Relaxed structures: I-42d ZnGeAs2(101) on F-43m TiPtGe(110)

2 cells of ZnGeAs2(101) on 3 of TiPtGe(110), with [010] along [001]; the film is strained by +5.0% and +0.6% in the plane and −2.0% along its normal. The learned potential PET-MAD placed the film on the substrate, for up to three pairs of terminations. DFT then relaxed up to 6 Å on each side of the interface, with the rest of the substrate held and the rest of the film rigid, and the same atoms of each slab alone.

The interface (40 As, 53 Ge, 33 Pt, 33 Ti and 20 Zn atoms), relaxed in r2SCAN+rVV10:
179
Lattice="0 5.937 0 -12.5942 0 0 0 0 60.48" pbc="T T F"
Ge -8.395 2.986 6.771
Ge -4.197 2.986 6.771
Ge 0.001 2.986 6.771
Pt -10.494 4.435 6.937
Pt -6.296 4.435 6.937
Pt -2.098 4.435 6.937
Ti -12.592 5.911 6.864
Ti -8.394 5.911 6.864
Ti -4.196 5.911 6.864
Ge -10.494 0.022 8.932
Ge -6.296 0.022 8.932
Ge -2.098 0.022 8.932
Pt -8.398 1.472 8.928
Pt -4.2 1.472 8.928
Pt -0.002 1.472 8.928
Ti -10.494 2.956 8.893
Ti -6.296 2.956 8.893
Ti -2.098 2.956 8.893
Ti -8.395 0.004 11.012
Ti -4.197 0.004 11.012
Ti 0.001 0.004 11.012
Ge -8.396 2.973 11.012
Ge -4.198 2.973 11.012
Ge 0 2.973 11.012
Pt -10.497 4.459 10.997
Pt -6.299 4.459 10.997
Pt -2.1 4.459 10.997
Ge -10.495 0 13.096
Ge -6.297 0 13.096
Ge -2.099 0 13.096
Pt -8.396 1.484 13.096
Pt -4.198 1.484 13.096
Pt 0 1.484 13.096
Ti -10.495 2.969 13.096
Ti -6.297 2.969 13.096
Ti -2.099 2.969 13.096
Ti -8.396 0 15.195
Ti -4.198 0 15.195
Ti 0 0 15.195
Ge -8.396 2.969 15.195
Ge -4.198 2.969 15.195
Ge 0 2.969 15.195
Pt -10.495 4.453 15.195
Pt -6.297 4.453 15.195
Pt -2.099 4.453 15.195
Ge -10.495 0 17.294
Ge -6.297 0 17.294
Ge -2.099 0 17.294
Pt -8.396 1.484 17.294
Pt -4.198 1.484 17.294
Pt 0 1.484 17.294
Ti -10.495 2.969 17.294
Ti -6.297 2.969 17.294
Ti -2.099 2.969 17.294
Ti -8.396 0 19.393
Ti -4.198 0 19.393
Ti 0 0 19.393
Ge -8.396 2.969 19.393
Ge -4.198 2.969 19.393
Ge 0 2.969 19.393
Pt -10.495 4.453 19.393
Pt -6.297 4.453 19.393
Pt -2.099 4.453 19.393
Ge -10.495 0 21.492
Ge -6.297 0 21.492
Ge -2.099 0 21.492
Pt -8.396 1.484 21.492
Pt -4.198 1.484 21.492
Pt 0 1.484 21.492
Ti -10.495 2.969 21.492
Ti -6.297 2.969 21.492
Ti -2.099 2.969 21.492
Ti -4.203 0.012 23.625
Ge -4.191 2.946 23.618
Ge -8.393 2.974 23.566
Ge -0.014 2.97 23.577
Pt -10.501 4.449 23.582
Pt -6.281 4.449 23.577
Pt -2.115 4.451 23.603
Ti -8.387 5.92 23.573
Ti -0.011 5.92 23.58
Ge -10.48 0.014 25.641
Pt -8.405 1.475 25.626
Ge -6.309 0.009 25.671
Ge -2.115 0.015 25.687
Pt -0.009 1.47 25.65
Ti -6.278 2.949 25.667
Ti -10.501 2.95 25.674
Ti -2.109 2.985 25.743
Pt -4.191 1.464 25.785
Ge -8.33 3.067 27.567
Ge -0.025 3.095 27.645
Pt -10.469 4.479 27.684
Pt -6.227 4.507 27.668
Ti -0.059 0.129 27.804
Ge -4.202 3.056 27.831
Pt -2.148 4.541 27.767
Ti -4.252 0.07 27.994
Ti -8.363 0.205 27.951
As -10.604 0.474 29.356
Zn -0.165 1.892 29.779
As -1.964 0.1 29.862
Zn -8.837 2.502 29.877
As -7.044 5.059 29.922
Ge -3.901 1.847 30.246
Ge -10.134 4.466 30.781
As -5.643 0.397 31.396
As -12.163 3.293 31.563
Ge -7.718 1.686 31.853
Ge -1.505 4.648 31.914
As -3.359 3.103 32.342
As -9.491 0.096 32.636
Zn -5.205 4.554 33.125
Zn -11.447 1.523 33.184
As -0.847 0.177 33.762
As -7.108 3.113 33.758
Zn -2.726 1.665 34.332
Zn -8.959 4.535 34.448
As -4.594 0.165 34.976
As -10.891 3.133 34.976
Ge -6.489 1.633 35.599
Ge -0.192 4.602 35.599
As -8.394 0.187 36.214
As -2.097 3.155 36.214
Ge -10.29 1.638 36.832
Ge -3.993 4.606 36.832
As -12.178 0.16 37.453
As -5.881 3.128 37.453
Zn -1.48 1.634 38.063
Zn -7.777 4.603 38.063
As -3.366 0.144 38.686
As -9.664 3.113 38.686
Zn -5.261 1.63 39.307
Zn -11.558 4.598 39.307
As -7.165 0.165 39.919
As -0.868 3.133 39.919
Ge -9.06 1.633 40.541
Ge -2.763 4.602 40.541
As -10.965 0.187 41.156
As -4.668 3.155 41.156
Ge -0.267 1.638 41.775
Ge -6.564 4.606 41.775
As -2.155 0.16 42.396
As -8.452 3.128 42.396
Zn -4.051 1.634 43.006
Zn -10.348 4.603 43.006
As -5.938 0.144 43.629
As -12.235 3.113 43.629
Zn -7.832 1.63 44.249
Zn -1.535 4.598 44.249
As -9.736 0.165 44.861
As -3.439 3.133 44.861
Ge -11.631 1.633 45.484
Ge -5.333 4.602 45.484
As -0.941 0.187 46.099
As -7.239 3.155 46.099
Ge -2.838 1.638 46.718
Ge -9.135 4.606 46.718
As -4.726 0.16 47.338
As -11.023 3.128 47.338
Zn -6.622 1.634 47.948
Zn -0.325 4.603 47.948
As -8.493 0.152 48.555
As -2.202 3.09 48.58
Zn -4.098 4.585 49.182
Zn -10.286 1.714 49.25
As -12.236 0.236 49.743
As -6.005 3.127 49.765
Ge -7.893 4.634 50.427
Ge -1.592 1.595 50.45
As -3.492 0.175 51.026
Ge -11.775 4.281 51.128
As -9.697 3.142 51.254
Ge -5.398 1.654 51.665
As -7.382 0.281 52.274
As -0.829 3.001 52.326
Zn -2.985 4.162 52.416
Zn -6 4.539 53.136
As -4.586 2.79 53.662

The strained slab of I-42d ZnGeAs2(101) alone (40 As, 20 Ge and 20 Zn atoms), relaxed in r2SCAN+rVV10:
80
Lattice="0 5.937 0 -12.5942 0 0 0 0 38.4" pbc="T T F"
As -11.038 5.636 6.683
Zn -9.629 1.456 7.206
Zn -0.045 1.059 7.948
As -8.261 3.146 8.087
As -2.205 5.849 8.05
Ge -10.249 4.514 8.697
As -5.941 0.079 9.114
Ge -3.856 1.201 9.248
As -12.144 3.028 9.311
Ge -7.768 1.551 9.928
Ge -1.442 4.446 9.918
As -9.646 0.048 10.593
As -3.397 3.1 10.61
Zn -5.356 4.565 11.107
Zn -11.547 1.51 11.172
As -0.843 0 11.774
As -7.156 2.999 11.798
Zn -2.722 1.496 12.424
Zn -9.026 4.484 12.415
As -4.627 0.049 13.018
As -10.924 3.018 13.018
Ge -6.522 1.518 13.64
Ge -0.225 4.486 13.64
As -8.427 0.071 14.255
As -2.13 3.04 14.255
Ge -10.323 1.522 14.874
Ge -4.026 4.491 14.874
As -12.212 0.044 15.495
As -5.914 3.012 15.495
Zn -1.513 1.519 16.105
Zn -7.811 4.487 16.105
As -3.4 0.029 16.728
As -9.697 2.997 16.728
Zn -5.294 1.514 17.348
Zn -11.591 4.483 17.348
As -7.198 0.049 17.96
As -0.901 3.018 17.96
Ge -9.093 1.518 18.583
Ge -2.796 4.486 18.583
As -10.998 0.071 19.198
As -4.701 3.04 19.198
Ge -0.3 1.522 19.817
Ge -6.597 4.491 19.817
As -2.188 0.044 20.437
As -8.485 3.012 20.437
Zn -4.084 1.519 21.047
Zn -10.381 4.487 21.047
As -5.971 0.029 21.67
As -12.268 2.997 21.67
Zn -7.865 1.514 22.291
Zn -1.568 4.483 22.291
As -9.769 0.049 22.903
As -3.472 3.018 22.903
Ge -11.664 1.518 23.525
Ge -5.367 4.486 23.525
As -0.975 0.071 24.14
As -7.272 3.04 24.14
Ge -2.871 1.522 24.759
Ge -9.168 4.491 24.759
As -4.759 0.044 25.38
As -11.056 3.012 25.38
Zn -6.655 1.519 25.99
Zn -0.358 4.487 25.99
As -8.527 0.036 26.597
As -2.235 2.975 26.621
Zn -4.132 4.47 27.224
Zn -10.32 1.598 27.292
As -12.27 0.121 27.785
As -6.038 3.012 27.807
Ge -1.625 1.48 28.492
Ge -7.926 4.519 28.468
As -3.526 0.06 29.067
Ge -11.809 4.166 29.17
As -9.73 3.026 29.296
Ge -5.431 1.539 29.706
As -7.416 0.165 30.316
As -0.863 2.885 30.367
Zn -3.018 4.046 30.458
Zn -6.033 4.424 31.178
As -4.619 2.675 31.704
